Relaxed structures from a DFT study of interstitial O at the coincidence interface of RuAl(110) with Si-terminated 3C-SiC(111)

They can include metastable forms and reference structures, such as a clean host or a free molecule. Learned potentials proposed many of the starting structures, and made any amorphous part.

A slab (Al78C80ORu78Si80, net moment 10.8 μB), relaxed in r2SCAN with the first 66 atoms held:
317
Lattice="-8.9482 8.4365 0 -5.9655 -12.6547 0 0 0 33.66" pbc="T T F"
Si -3.815 -3.89 14.043
Si -0.074 -0.059 14.044
Si -10.504 2.497 14.022
Si -5.266 -9.76 14.102
Si -7.515 -7.658 14.121
Si -4.512 -6.818 14.068
Si -9.772 -5.571 14.098
Si -6.78 -4.674 14.054
Si -11.979 -3.455 14.092
Si -9.026 -2.583 14.074
Si -6.049 -1.75 14.074
Si -3.044 -0.958 14.117
Si -11.249 -0.465 14.066
Si -8.294 0.38 14.081
Si -5.274 1.254 14.079
Si -2.323 2.077 14.072
Si -7.533 3.328 14.097
Si -4.564 4.195 14.066
Si -9.776 5.386 14.07
Si -6.815 6.277 14.053
C -4.012 -8.504 14.644
C -8.513 -4.281 14.636
C -10.742 -2.168 14.622
C -6.299 4.602 14.642
C -7.003 -9.369 14.675
C -9.242 -7.257 14.709
C -3.278 -5.556 14.661
C -11.516 -5.171 14.701
C -5.529 -3.414 14.696
C -2.553 -2.675 14.686
C -7.768 -1.312 14.749
C -4.812 -0.457 14.726
C -10.011 0.809 14.672
C -7.011 1.589 14.706
C -4.04 2.533 14.726
C -9.258 3.713 14.658
C -8.579 6.693 14.696
C -6.235 -6.356 14.803
C -13.73 -3.068 14.751
C -1.851 0.372 14.762
Ru -6.372 -0.106 16.366
Ru -6.388 -4.475 16.504
Ru -9.369 -4.341 16.546
Ru -3.488 -0.151 16.487
Ru -0.463 -0.214 16.475
Ru -9.481 -8.559 16.567
Ru -6.478 -8.618 16.611
Ru -12.351 -4.352 16.628
Ru -3.326 -4.41 16.563
Ru -9.439 -0.077 16.608
Al -11.008 1.851 16.601
Al -7.975 -6.51 16.725
Al -10.937 -6.439 16.668
Al -4.968 -2.362 16.663
Al -13.923 -2.303 16.742
Al -2.024 -2.256 16.685
Al -10.909 -2.214 16.676
Al -7.884 -2.237 16.699
Ru -12.575 -0.149 16.739
Al -7.847 1.945 16.654
Al -4.851 2.02 16.721
Ru -6.439 4.141 16.685
Al -7.944 6.161 16.658
Al -7.885 -10.7 16.758
Al -4.991 -6.472 16.762
Ru -9.382 3.953 16.754
O -5.951 -11.148 5.336
Si -6.032 -12.421 6.545
Si -5.414 -9.976 6.538
Si -7.556 -7.635 6.53
Si -4.611 -6.807 6.473
Si -9.79 -5.506 6.544
Si -6.814 -4.674 6.529
Si -3.838 -3.823 6.501
Si -9.04 -2.557 6.541
Si -6.062 -1.706 6.52
Si -3.081 -0.857 6.524
Si -11.288 -0.475 6.487
Si -8.311 0.397 6.51
Si -5.337 1.248 6.527
Si -10.548 2.513 6.494
Si -7.568 3.363 6.508
Si -4.587 4.208 6.522
Si -9.812 5.501 6.472
Si -6.804 6.338 6.492
Si -12.03 -3.395 6.638
Si -2.377 2.096 6.567
C -4.139 -8.565 6.973
C -8.565 6.835 6.981
C -7.064 -9.331 7.149
C -9.289 -7.206 7.138
C -6.316 -6.372 7.133
C -3.346 -5.54 7.087
C -8.539 -4.251 7.146
C -5.565 -3.406 7.123
C -2.59 -2.557 7.12
C -7.793 -1.29 7.133
C -4.816 -0.442 7.132
C -1.837 0.412 7.142
C -10.054 0.812 7.103
C -7.071 1.666 7.124
C -4.103 2.514 7.148
C -9.303 3.798 7.095
C -6.327 4.633 7.115
C -11.514 -5.097 7.16
C -10.762 -2.137 7.157
C -13.68 -3.005 7.393
Si -4.089 -8.51 8.978
Si -9.289 -7.207 9.041
Si -6.307 -6.371 9.032
Si -3.334 -5.53 8.993
Si -8.538 -4.254 9.047
Si -5.559 -3.41 9.025
Si -2.584 -2.566 9.018
Si -7.79 -1.294 9.035
Si -4.815 -0.45 9.036
Si -1.836 0.396 9.049
Si -10.04 0.807 9.007
Si -7.059 1.66 9.026
Si -4.078 2.504 9.05
Si -9.299 3.769 8.999
Si -6.314 4.615 9.017
Si -8.552 6.751 8.983
Si -7.054 -9.321 9.051
Si -11.523 -5.099 9.061
Si -10.769 -2.139 9.06
Si -13.732 -2.993 9.184
C -5.799 -8.068 9.65
C -5.058 -5.108 9.634
C -2.085 -4.265 9.623
C -1.336 -1.303 9.645
C -9.519 -0.876 9.65
C -11.789 1.205 9.596
C -8.795 2.074 9.63
C -5.813 2.922 9.649
C -8.054 5.04 9.608
C -6.553 -11.008 9.696
C -8.783 -8.898 9.669
C -11.024 -6.793 9.659
C -8.038 -5.951 9.665
C -13.257 -4.705 9.7
C -10.271 -3.838 9.677
C -7.286 -2.99 9.656
C -4.313 -2.144 9.652
C -12.49 -1.715 9.702
C -6.544 -0.03 9.658
C -3.568 0.807 9.668
Si -5.049 -5.113 11.528
Si -2.079 -4.27 11.522
Si -4.311 -2.155 11.549
Si -9.519 -0.88 11.546
Si -11.771 1.204 11.516
Si -8.782 2.061 11.531
Si -5.802 2.921 11.546
Si -8.049 5.013 11.53
Si -6.552 -11.003 11.575
Si -8.78 -8.891 11.57
Si -5.786 -8.071 11.561
Si -11.027 -6.797 11.555
Si -8.032 -5.957 11.563
Si -13.259 -4.7 11.572
Si -10.27 -3.842 11.576
Si -7.284 -2.994 11.551
Si -12.49 -1.723 11.581
Si -1.332 -1.32 11.551
Si -6.543 -0.03 11.558
Si -3.563 0.803 11.567
C -3.811 -3.849 12.145
C -10.522 2.469 12.126
C -5.282 -9.769 12.19
C -7.511 -7.637 12.198
C -4.548 -6.8 12.162
C -9.772 -5.544 12.189
C -6.775 -4.695 12.162
C -12.013 -3.437 12.185
C -9.006 -2.573 12.172
C -6.039 -1.727 12.178
C -3.067 -0.897 12.2
C -11.243 -0.464 12.16
C -0.093 -0.049 12.172
C -8.274 0.374 12.171
C -5.289 1.233 12.181
C -2.317 2.061 12.19
C -7.534 3.315 12.162
C -4.55 4.175 12.162
C -9.778 5.423 12.155
C -6.807 6.267 12.168
Ru -6.447 -10.723 18.744
Al -7.958 -8.584 18.705
Ru -12.399 -6.479 18.739
Ru -3.459 -6.507 18.74
Ru -9.44 -6.445 18.728
Al -13.895 -4.378 18.742
Al -7.913 -4.36 18.678
Al -4.936 -4.379 18.679
Ru -9.408 -2.263 18.696
Ru -6.422 -2.258 18.671
Ru -12.41 -2.236 18.726
Ru -3.474 -2.238 18.698
Al -10.871 -0.157 18.745
Al -4.963 -0.154 18.696
Al -1.943 -0.174 18.729
Al -7.914 -0.148 18.703
Ru -3.438 1.926 18.742
Ru -9.437 1.999 18.667
Ru -6.419 1.952 18.695
Al -4.9 4.068 18.748
Ru -9.423 6.147 18.677
Al -5.021 -8.595 18.825
Ru -6.463 -6.478 18.766
Al -10.94 -4.347 18.76
Al -10.988 4.077 18.791
Al -7.886 4.072 18.832
Ru -9.41 -8.591 20.84
Al -10.912 -6.475 20.849
Ru -9.415 -4.359 20.834
Ru -6.439 -4.363 20.813
Ru -3.485 -4.371 20.842
Al -13.9 -2.261 20.849
Al -10.907 -2.255 20.83
Al -7.923 -2.254 20.816
Al -4.957 -2.256 20.826
Al -1.97 -2.268 20.822
Ru -3.459 -0.162 20.835
Ru -0.471 -0.167 20.834
Ru -9.411 -0.141 20.825
Ru -6.439 -0.15 20.814
Al -10.907 1.96 20.832
Al -7.936 1.963 20.814
Al -4.944 1.951 20.841
Ru -9.432 4.065 20.849
Al -7.931 6.164 20.834
Al -7.93 -10.717 20.86
Ru -6.474 -8.596 20.869
Al -7.95 -6.47 20.854
Al -4.954 -6.487 20.856
Ru -12.411 -4.373 20.852
Ru -12.401 -0.148 20.855
Ru -6.416 4.059 20.859
Al -10.908 -4.367 22.946
Al -7.927 -4.368 22.94
Al -4.962 -4.373 22.948
Ru -9.419 -2.258 22.947
Ru -6.443 -2.259 22.948
Ru -3.461 -2.265 22.948
Al -10.907 -0.151 22.942
Al -4.952 -0.154 22.939
Al -1.968 -0.157 22.944
Al -7.928 -0.15 22.937
Al -10.921 4.064 22.945
Al -7.93 4.066 22.945
Ru -6.439 -10.702 22.965
Al -7.943 -8.591 22.972
Al -4.953 -8.589 22.952
Ru -12.407 -6.479 22.959
Ru -9.425 -6.476 22.964
Ru -6.446 -6.481 22.961
Ru -3.456 -6.479 22.958
Al -13.902 -4.374 22.953
Ru -12.403 -2.261 22.954
Ru -9.42 1.958 22.95
Ru -6.441 1.956 22.951
Ru -3.46 1.953 22.961
Al -4.938 4.067 22.957
Ru -9.427 6.17 22.951
Ru -12.404 -4.37 25.044
Ru -9.42 -4.37 25.044
Ru -6.443 -4.37 25.046
Ru -3.458 -4.371 25.041
Ru -12.405 -0.152 25.044
Ru -9.422 -0.154 25.039
Ru -6.441 -0.154 25.041
Ru -3.461 -0.155 25.043
Ru -0.478 -0.154 25.046
Ru -9.423 4.065 25.043
Ru -6.442 4.066 25.045
Al -7.934 -10.699 25.064
Ru -9.427 -8.59 25.058
Ru -6.44 -8.591 25.054
Al -10.915 -6.479 25.064
Al -7.933 -6.48 25.066
Al -4.952 -6.479 25.06
Al -13.896 -2.263 25.062
Al -10.911 -2.262 25.056
Al -7.931 -2.261 25.054
Al -4.951 -2.263 25.053
Al -1.969 -2.262 25.055
Al -10.912 1.957 25.057
Al -7.931 1.956 25.055
Al -4.952 1.955 25.059
Al -7.934 6.176 25.059
Al -7.932 -8.589 27.139
Al -4.946 -8.589 27.133
Al -13.897 -4.37 27.128
Al -10.914 -4.372 27.128
Al -7.933 -4.373 27.132
Al -4.948 -4.372 27.128
Al -10.912 -0.154 27.126
Al -7.933 -0.155 27.125
Al -4.952 -0.153 27.128
Al -1.969 -0.151 27.129
Ru -9.423 1.957 27.149
Al -10.916 4.067 27.125
Al -7.934 4.066 27.128
Al -4.954 4.064 27.136
Ru -6.439 -10.697 27.158
Ru -12.409 -6.481 27.155
Ru -9.426 -6.481 27.16
Ru -6.439 -6.479 27.159
Ru -3.455 -6.481 27.151
Ru -12.403 -2.262 27.153
Ru -9.421 -2.263 27.152
Ru -6.441 -2.263 27.152
Ru -3.461 -2.261 27.151
Ru -6.444 1.953 27.153
Ru -3.46 1.956 27.158
Ru -9.426 6.176 27.151

A slab (Al78C80ORu78Si80, net moment 10.2 μB), relaxed in r2SCAN with the first 66 atoms held:
317
Lattice="-8.9482 8.4365 0 -5.9655 -12.6547 0 0 0 33.66" pbc="T T F"
Si -3.815 -3.89 14.043
Si -0.074 -0.059 14.044
Si -10.504 2.497 14.022
Si -5.266 -9.76 14.102
Si -7.515 -7.658 14.121
Si -4.512 -6.818 14.068
Si -9.772 -5.571 14.098
Si -6.78 -4.674 14.054
Si -11.979 -3.455 14.092
Si -9.026 -2.583 14.074
Si -6.049 -1.75 14.074
Si -3.044 -0.958 14.117
Si -11.249 -0.465 14.066
Si -8.294 0.38 14.081
Si -5.274 1.254 14.079
Si -2.323 2.077 14.072
Si -7.533 3.328 14.097
Si -4.564 4.195 14.066
Si -9.776 5.386 14.07
Si -6.815 6.277 14.053
C -4.012 -8.504 14.644
C -8.513 -4.281 14.636
C -10.742 -2.168 14.622
C -6.299 4.602 14.642
C -7.003 -9.369 14.675
C -9.242 -7.257 14.709
C -3.278 -5.556 14.661
C -11.516 -5.171 14.701
C -5.529 -3.414 14.696
C -2.553 -2.675 14.686
C -7.768 -1.312 14.749
C -4.812 -0.457 14.726
C -10.011 0.809 14.672
C -7.011 1.589 14.706
C -4.04 2.533 14.726
C -9.258 3.713 14.658
C -8.579 6.693 14.696
C -6.235 -6.356 14.803
C -13.73 -3.068 14.751
C -1.851 0.372 14.762
Ru -6.372 -0.106 16.366
Ru -6.388 -4.475 16.504
Ru -9.369 -4.341 16.546
Ru -3.488 -0.151 16.487
Ru -0.463 -0.214 16.475
Ru -9.481 -8.559 16.567
Ru -6.478 -8.618 16.611
Ru -12.351 -4.352 16.628
Ru -3.326 -4.41 16.563
Ru -9.439 -0.077 16.608
Al -11.008 1.851 16.601
Al -7.975 -6.51 16.725
Al -10.937 -6.439 16.668
Al -4.968 -2.362 16.663
Al -13.923 -2.303 16.742
Al -2.024 -2.256 16.685
Al -10.909 -2.214 16.676
Al -7.884 -2.237 16.699
Ru -12.575 -0.149 16.739
Al -7.847 1.945 16.654
Al -4.851 2.02 16.721
Ru -6.439 4.141 16.685
Al -7.944 6.161 16.658
Al -7.885 -10.7 16.758
Al -4.991 -6.472 16.762
Ru -9.382 3.953 16.754
O -7.688 3.385 4.826
Si -7.559 3.342 6.371
Si -5.345 -9.71 6.5
Si -7.57 -7.615 6.516
Si -4.603 -6.78 6.502
Si -9.779 -5.513 6.518
Si -6.81 -4.666 6.518
Si -3.838 -3.787 6.5
Si -9.02 -2.553 6.512
Si -6.06 -1.701 6.513
Si -3.097 -0.861 6.516
Si -11.31 -0.437 6.493
Si -0.132 -0.049 6.505
Si -8.261 0.408 6.494
Si -5.331 1.247 6.514
Si -2.349 2.081 6.51
Si -4.594 4.194 6.514
Si -9.809 5.453 6.501
Si -6.829 6.26 6.503
Si -12.04 -3.402 6.847
Si -10.521 2.524 6.824
C -7.063 -9.309 7.128
C -4.081 -8.467 7.121
C -9.298 -7.199 7.136
C -6.315 -6.359 7.137
C -3.328 -5.513 7.076
C -11.535 -5.101 7.098
C -8.545 -4.246 7.132
C -5.566 -3.404 7.127
C -13.781 -2.985 7.09
C -2.587 -2.555 7.133
C -10.779 -2.133 7.097
C -7.797 -1.291 7.135
C -4.82 -0.447 7.14
C -1.84 0.392 7.138
C -10.032 0.81 7.079
C -7.057 1.674 7.128
C -4.073 2.503 7.127
C -9.286 3.773 7.142
C -6.323 4.592 7.131
C -8.552 6.706 7.118
Si -7.058 -9.31 9.03
Si -4.077 -8.473 9.029
Si -9.289 -7.206 9.033
Si -6.311 -6.368 9.036
Si -3.328 -5.515 9.041
Si -8.535 -4.254 9.038
Si -5.558 -3.403 9.026
Si -2.585 -2.561 9.029
Si -7.78 -1.296 9.03
Si -4.815 -0.451 9.035
Si -1.841 0.385 9.035
Si -10.026 0.81 9.043
Si -7.044 1.656 9.011
Si -4.07 2.499 9.029
Si -6.309 4.595 9.01
Si -8.553 6.703 9.024
Si -11.529 -5.104 9.058
Si -13.777 -2.987 9.055
Si -10.775 -2.143 9.059
Si -9.286 3.766 9.05
C -6.554 -11.005 9.647
C -11.029 -6.791 9.646
C -5.057 -5.105 9.634
C -13.271 -4.683 9.643
C -2.08 -4.258 9.646
C -12.514 -1.732 9.644
C -9.523 -0.885 9.632
C -11.77 1.221 9.631
C -8.781 2.065 9.646
C -5.8 2.912 9.649
C -8.781 -8.895 9.659
C -5.802 -8.06 9.657
C -8.04 -5.947 9.66
C -10.274 -3.839 9.658
C -7.288 -2.992 9.652
C -4.314 -2.145 9.657
C -1.334 -1.307 9.656
C -6.545 -0.034 9.659
C -3.564 0.804 9.663
C -8.039 5.017 9.651
Si -11.028 -6.794 11.55
Si -5.048 -5.112 11.537
Si -13.264 -4.685 11.549
Si -2.077 -4.266 11.543
Si -9.523 -0.885 11.548
Si -11.764 1.211 11.541
Si -8.773 2.057 11.546
Si -5.795 2.916 11.543
Si -6.545 -11.004 11.554
Si -8.779 -8.89 11.563
Si -5.792 -8.068 11.565
Si -8.033 -5.956 11.562
Si -10.27 -3.844 11.573
Si -7.283 -2.995 11.551
Si -4.311 -2.154 11.554
Si -12.503 -1.737 11.56
Si -1.334 -1.319 11.557
Si -6.541 -0.033 11.557
Si -3.561 0.802 11.562
Si -8.042 5.003 11.552
C -3.812 -3.849 12.148
C -11.251 -0.474 12.142
C -10.515 2.471 12.134
C -5.283 -9.77 12.175
C -7.514 -7.635 12.195
C -4.548 -6.799 12.162
C -9.773 -5.544 12.181
C -6.776 -4.696 12.157
C -12.014 -3.437 12.171
C -9.008 -2.576 12.163
C -6.04 -1.729 12.177
C -3.067 -0.897 12.2
C -0.092 -0.045 12.16
C -8.275 0.366 12.168
C -5.286 1.23 12.179
C -2.311 2.061 12.175
C -7.526 3.308 12.17
C -4.549 4.178 12.154
C -9.775 5.424 12.161
C -6.807 6.279 12.154
Ru -6.447 -10.722 18.744
Al -7.957 -8.584 18.705
Ru -12.399 -6.478 18.741
Ru -3.459 -6.505 18.741
Ru -9.441 -6.445 18.728
Al -13.895 -4.378 18.742
Al -7.914 -4.36 18.678
Al -4.936 -4.379 18.679
Ru -9.408 -2.261 18.696
Ru -6.423 -2.258 18.67
Ru -12.41 -2.236 18.726
Ru -3.474 -2.239 18.698
Al -10.872 -0.156 18.744
Al -4.962 -0.154 18.696
Al -1.944 -0.174 18.728
Al -7.914 -0.147 18.703
Ru -3.437 1.927 18.742
Ru -9.437 1.999 18.669
Ru -6.419 1.953 18.695
Al -4.901 4.068 18.748
Ru -9.422 6.147 18.678
Al -5.021 -8.594 18.825
Ru -6.464 -6.478 18.766
Al -10.94 -4.346 18.76
Al -10.988 4.078 18.791
Al -7.886 4.072 18.831
Ru -9.41 -8.59 20.84
Al -10.912 -6.475 20.849
Ru -9.415 -4.358 20.834
Ru -6.44 -4.362 20.813
Ru -3.485 -4.37 20.842
Al -13.9 -2.26 20.849
Al -10.907 -2.254 20.83
Al -7.923 -2.254 20.816
Al -4.956 -2.255 20.826
Al -1.97 -2.267 20.822
Ru -3.459 -0.161 20.834
Ru -0.471 -0.166 20.834
Ru -9.411 -0.14 20.825
Ru -6.439 -0.149 20.814
Al -10.908 1.961 20.832
Al -7.936 1.963 20.815
Al -4.944 1.952 20.841
Ru -9.432 4.066 20.849
Al -7.931 6.165 20.834
Al -7.93 -10.717 20.86
Ru -6.474 -8.595 20.869
Al -7.95 -6.469 20.854
Al -4.954 -6.486 20.856
Ru -12.411 -4.373 20.852
Ru -12.401 -0.147 20.855
Ru -6.416 4.06 20.859
Al -10.908 -4.367 22.946
Al -7.927 -4.367 22.94
Al -4.962 -4.372 22.948
Ru -9.419 -2.257 22.947
Ru -6.443 -2.258 22.948
Ru -3.461 -2.264 22.949
Al -4.952 -0.153 22.939
Al -1.968 -0.156 22.944
Al -10.907 -0.15 22.942
Al -7.928 -0.149 22.937
Al -10.921 4.065 22.945
Al -7.93 4.067 22.945
Ru -6.439 -10.701 22.966
Al -7.943 -8.59 22.972
Al -4.953 -8.588 22.952
Ru -12.407 -6.478 22.959
Ru -9.425 -6.475 22.964
Ru -6.446 -6.48 22.961
Ru -3.456 -6.478 22.958
Al -13.902 -4.373 22.953
Ru -12.404 -2.26 22.955
Ru -9.42 1.959 22.951
Ru -6.441 1.957 22.951
Ru -3.46 1.954 22.961
Al -4.938 4.068 22.958
Ru -9.427 6.171 22.951
Ru -12.404 -4.369 25.044
Ru -9.42 -4.369 25.044
Ru -6.443 -4.369 25.046
Ru -3.458 -4.37 25.042
Ru -12.405 -0.15 25.044
Ru -9.422 -0.153 25.039
Ru -6.441 -0.153 25.041
Ru -3.461 -0.154 25.043
Ru -0.478 -0.153 25.046
Ru -9.423 4.066 25.043
Ru -6.442 4.068 25.046
Al -7.934 -10.698 25.064
Ru -9.427 -8.589 25.058
Ru -6.44 -8.59 25.054
Al -10.915 -6.478 25.065
Al -7.933 -6.479 25.066
Al -4.952 -6.478 25.06
Al -13.896 -2.262 25.063
Al -10.911 -2.261 25.056
Al -7.931 -2.26 25.054
Al -4.951 -2.262 25.054
Al -1.969 -2.261 25.055
Al -10.912 1.958 25.057
Al -7.93 1.957 25.056
Al -4.952 1.956 25.06
Al -7.934 6.177 25.059
Al -7.932 -8.587 27.139
Al -4.946 -8.588 27.133
Al -13.897 -4.369 27.128
Al -10.914 -4.371 27.128
Al -7.932 -4.372 27.132
Al -4.948 -4.371 27.128
Al -10.911 -0.153 27.126
Al -7.933 -0.154 27.125
Al -4.952 -0.152 27.128
Al -1.969 -0.15 27.13
Ru -9.423 1.958 27.149
Al -10.916 4.068 27.126
Al -7.934 4.067 27.128
Al -4.954 4.065 27.136
Ru -6.439 -10.696 27.158
Ru -12.409 -6.479 27.155
Ru -9.426 -6.48 27.16
Ru -6.439 -6.478 27.159
Ru -3.455 -6.48 27.151
Ru -12.403 -2.261 27.153
Ru -9.421 -2.262 27.152
Ru -6.441 -2.262 27.152
Ru -3.461 -2.26 27.151
Ru -6.444 1.954 27.153
Ru -3.459 1.957 27.158
Ru -9.426 6.178 27.151
